Relaxed surfaces of HfGeTe4 (Cmc21)

Miller indices refer to the conventional cell with roughly a = 4.0 Å, b = 16.1 Å, c = 11.0 Å. A slab's termination, or an adsorbate's site, needn't be the most stable one. Unless it was free, the lattice is the bulk crystal's, which may come from another functional.

A (010) slab (4 Ge, 4 Hf and 16 Te atoms), relaxed in r2SCAN+D4:
24
Lattice="4.0026 0 0 0 11.0493 0 0 0 30.6213" pbc="T T F"
Te 0 2.326 7.526
Te 0 4.752 8.781
Te 2.001 10.718 9.12
Hf 2.001 2.701 9.662
Te 2.001 7.375 10.791
Ge 0 10.318 10.866
Ge 2.001 4.796 11.567
Te 0 1.848 11.657
Hf 0 8.217 12.787
Te 0 5.199 13.308
Te 2.001 10.273 13.627
Te 2.001 7.876 14.943
Te 2.001 2.351 15.678
Te 2.001 4.749 16.994
Te 0 10.723 17.314
Hf 0 2.692 17.834
Te 0 7.373 18.965
Ge 2.001 10.321 19.054
Te 2.001 1.851 19.83
Ge 0 4.793 19.756
Hf 2.001 8.226 20.959
Te 2.001 5.193 21.502
Te 0 10.277 21.84
Te 0 7.851 23.095

A (132) slab (8 Ge, 8 Hf and 32 Te atoms), relaxed in r2SCAN+D4 with the first 18 atoms held:
48
Lattice="10.1374 0 0 4.7412 12.7942 0 0 0 25.4265" pbc="T T F"
Hf 12.322 8.676 10.572
Te 3.314 2.528 10.821
Ge 8.406 5.814 11.321
Te 11.813 5.835 11.358
Te 9.528 9.187 11.369
Te 5.82 5.158 11.613
Te 12.739 11.122 12.356
Hf 3.867 0.776 13.145
Te 6.746 11.232 13.071
Ge 10.154 11.189 13.071
Te 6.661 1.722 13.199
Te 12.875 7.512 13.24
Hf 9.951 7.05 13.358
Te 0.943 0.902 13.606
Ge 6.035 4.188 14.106
Te 9.443 4.21 14.143
Te 7.157 7.562 14.155
Te 3.449 3.532 14.399
Te 5.896 11.02 6.201
Te 9.378 1.927 6.251
Te 11.289 5.223 7.188
Ge 1.357 0.701 7.346
Te 6.074 3.499 7.88
Hf 8.817 3.964 8.007
Hf 4.433 10.527 8.384
Te 4.046 7.581 8.523
Te 11.804 10.815 8.467
Te 8.195 6.783 8.797
Ge 10.831 7.173 8.757
Te 5.133 12.767 9.841
Te 4.404 0.098 10.228
Ge 12.54 12.773 10.205
Hf 6.191 2.451 10.439
Te 5.209 8.971 10.601
Te 9.14 3.256 10.66
Te 10.333 9.465 15.173
Hf 6.201 11.954 15.841
Ge 7.716 9.516 15.891
Te 4.23 0.049 16.012
Hf 7.514 5.477 16.105
Te 10.384 5.841 16.119
Te 4.275 10.009 16.567
Te 13.507 12.688 16.611
Ge 4.059 2.622 16.936
Te 6.79 3 17.129
Te 5.165 6.709 17.262
Te 0.84 1.054 17.795
Te 7.555 7.745 18.037

A (021) slab (4 Ge, 4 Hf and 16 Te atoms), relaxed in r2SCAN+D4 with the first 11 atoms held:
24
Lattice="4.0026 0 0 2.0013 13.7407 0 0 0 26.4867" pbc="T T F"
Te 2.001 2.091 10.575
Te 4.003 5.785 10.772
Te 2.001 12.709 10.844
Te 2.001 9.023 11.505
Ge 2.001 6.482 12.418
Te 2.001 0.784 14.068
Te 4.003 4.072 14.102
Te 4.003 11.814 14.434
Te 4.003 8.091 14.658
Hf 2.001 5.938 15.206
Hf 2.001 13.37 15.967
Te 2.001 9.648 7.477
Te 4.003 13.001 7.466
Te 2.001 6.942 7.87
Te 2.001 3.047 7.975
Hf 4.003 0.984 8.738
Hf 4.003 8.507 9.394
Ge 4.003 11.348 9.653
Ge 4.003 2.468 16.283
Te 4.003 6.93 17.125
Te 2.001 10.652 17.343
Te 2.001 3.845 17.435
Te 2.001 0.171 18.03
Ge 4.003 11.367 19.037

A (001) slab (2 Ge, 2 Hf and 8 Te atoms), relaxed in r2SCAN+D4 with the first 3 atoms held:
12
Lattice="4.0026 0 0 2.0013 8.1682 0 0 0 26.0118" pbc="T T F"
Te 4.003 6.171 12.569
Te 4.003 1.675 13.025
Ge 2.001 4.433 12.987
Te 2.001 6.301 7.562
Hf 4.003 5.699 9.686
Te 2.001 7.875 9.823
Te 2.001 3.669 10.312
Hf 2.001 2.519 15.138
Te 4.003 0.365 15.423
Te 4.003 4.512 15.902
Te 2.001 1.94 18.116
Ge 4.003 3.735 18.54

A (011) slab (6 Ge, 6 Hf and 24 Te atoms), relaxed in r2SCAN+D4 with the first 21 atoms held:
36
Lattice="4.0026 0 0 0 19.7223 0 0 0 31.7286" pbc="T T F"
Te 2.001 18.475 12.076
Te 2.001 14.501 12.89
Hf 0 16.627 13.309
Te 2.001 5.348 13.369
Te 0 2.05 13.756
Te 0 11.389 13.953
Te 2.001 18.223 14.8
Ge 2.001 3.255 15.076
Te 0 8.955 15.201
Ge 2.001 13.695 15.467
Hf 2.001 10.933 16.128
Te 0 15.369 16.094
Te 0 5.519 16.652
Te 0 1.544 17.466
Hf 2.001 3.671 17.886
Te 0 12.114 17.945
Te 2.001 8.816 18.332
Te 2.001 18.155 18.529
Te 0 5.267 19.376
Ge 0 10.021 19.652
Te 2.001 15.721 19.777
Te 0 11.625 7.649
Te 0 7.917 8.376
Hf 2.001 9.945 9.064
Te 2.001 4.681 9.378
Te 0 11.628 10.425
Te 2.001 2.224 10.59
Ge 0 6.97 10.934
Hf 0 4.184 11.551
Te 2.001 8.618 11.69
Ge 0 0.733 20.067
Te 2.001 2.427 20.684
Hf 0 17.663 20.75
Te 2.001 18.852 22.511
Te 0 15.469 22.862
Ge 2.001 16.71 24.224

A (043) slab (8 Ge, 8 Hf and 32 Te atoms), relaxed in r2SCAN+D4 with the first 25 atoms held:
48
Lattice="4.0026 0 0 2.0013 32.9974 0 0 0 29.5361" pbc="T T F"
Te 2.001 20.038 12.009
Te 2.001 3.254 12.43
Te 2.001 32.932 12.356
Ge 4.003 24.695 12.93
Te 4.003 29.272 12.898
Te 2.001 16.434 12.97
Te 2.001 12.385 13.225
Hf 4.003 21.868 13.201
Ge 2.001 0.945 13.831
Te 4.003 9.156 13.846
Te 2.001 26.266 13.784
Hf 4.003 14.432 13.935
Te 4.003 6.572 14.744
Te 4.003 19.466 15.091
Te 2.001 22.785 15.165
Te 2.001 15.807 15.633
Te 4.003 2.968 15.705
Ge 2.001 11.229 15.666
Hf 2.001 8.402 15.936
Te 2.001 31.916 15.96
Te 4.003 12.8 16.519
Ge 2.001 20.477 16.566
Te 4.003 28.687 16.582
Hf 2.001 0.967 16.67
Te 4.003 26.104 17.48
Te 4.003 10.246 7.617
Te 4.003 6.471 7.827
Te 2.001 3.114 8.384
Hf 2.001 8.383 8.786
Te 2.001 0.517 9.265
Ge 4.003 5.182 10.233
Te 4.003 29.719 10.172
Te 4.003 9.871 10.361
Te 4.003 25.896 10.423
Hf 4.003 2.339 10.47
Te 2.001 22.621 11.09
Te 2.001 6.715 11.207
Hf 2.001 27.821 11.316
Te 2.001 6.031 17.837
Te 4.003 9.367 17.842
Te 4.003 2.316 18.357
Ge 2.001 30.748 18.421
Hf 2.001 27.89 18.712
Te 4.003 32.339 19.271
Ge 4.003 7.075 19.353
Te 2.001 25.426 20.502
Te 4.003 28.824 20.622
Ge 4.003 26.467 22.023

A (041) slab (6 Ge, 6 Hf and 24 Te atoms), relaxed in r2SCAN+D4 with the first 15 atoms held:
36
Lattice="4.0026 0 0 2.0013 23.5598 0 0 0 27.737" pbc="T T F"
Te 2.001 7.866 11.735
Ge 2.001 13.797 11.739
Te 2.001 20.217 11.964
Te 4.003 23.29 12.575
Te 4.003 11.014 12.684
Hf 4.003 6.228 13.237
Te 4.003 3.223 13.795
Ge 4.003 8.857 14.309
Hf 2.001 12.498 14.264
Te 4.003 14.718 14.339
Te 4.003 18.356 15.162
Te 2.001 6.129 15.402
Ge 2.001 3.433 15.57
Te 4.003 21.062 15.566
Te 2.001 9.853 15.795
Te 2.001 15.495 7.52
Te 2.001 18.207 7.838
Te 4.003 21.439 8.794
Hf 4.003 16.595 9.387
Te 4.003 13.581 9.954
Te 2.001 1.372 10.346
Ge 4.003 19.251 10.433
Hf 2.001 22.744 10.502
Te 2.001 5.161 11.329
Te 2.001 16.506 11.545
Te 4.003 12.911 16.382
Te 4.003 0.665 16.51
Hf 2.001 19.389 17.096
Te 2.001 16.402 17.645
Hf 2.001 2.144 18.084
Ge 2.001 22.058 18.143
Te 4.003 4.376 18.198
Te 4.003 19.352 19.219
Ge 4.003 16.627 19.471
Te 4.003 23.058 19.632
Te 4.003 2.537 20.216

A (061) slab (8 Ge, 8 Hf and 32 Te atoms), relaxed in r2SCAN+D4 with the first 24 atoms held:
48
Lattice="4.0026 0 0 2.0013 34.1394 0 0 0 28.8457" pbc="T T F"
Te 4.003 20.715 12.145
Hf 4.003 15.897 12.157
Te 4.003 12.849 12.374
Te 2.001 29.94 12.462
Te 2.001 4.322 12.787
Te 4.003 32.926 13.415
Te 2.001 6.965 13.493
Ge 4.003 18.39 13.518
Hf 2.001 22.012 13.882
Ge 2.001 12.859 14.162
Te 4.003 24.21 14.206
Te 2.001 15.556 14.298
Hf 4.003 5.169 14.801
Te 4.003 9.987 14.789
Te 4.003 2.121 15.018
Te 2.001 19.212 15.106
Te 4.003 27.733 15.431
Te 4.003 22.198 16.058
Te 4.003 30.376 16.137
Ge 4.003 7.661 16.162
Hf 2.001 11.284 16.526
Ge 2.001 2.13 16.806
Te 4.003 13.482 16.849
Te 2.001 4.827 16.941
Te 2.001 25.749 7.511
Te 2.001 28.407 8.136
Te 4.003 31.508 9.449
Hf 4.003 26.631 9.492
Te 4.003 23.569 9.71
Te 2.001 15.02 10.173
Te 2.001 17.677 10.81
Ge 4.003 29.151 10.833
Hf 2.001 32.614 11.293
Te 2.001 0.666 11.381
Ge 2.001 23.583 11.506
Te 2.001 26.294 11.625
Te 2.001 33.41 17.429
Hf 2.001 28.543 17.468
Te 2.001 25.513 17.676
Te 2.001 8.475 17.765
Te 4.003 11.454 18.684
Ge 2.001 31.077 18.808
Hf 2.001 0.565 19.158
Te 4.003 2.769 19.521
Ge 4.003 25.529 19.516
Te 4.003 28.264 19.573
Te 4.003 31.9 20.401
Te 4.003 0.715 21.321
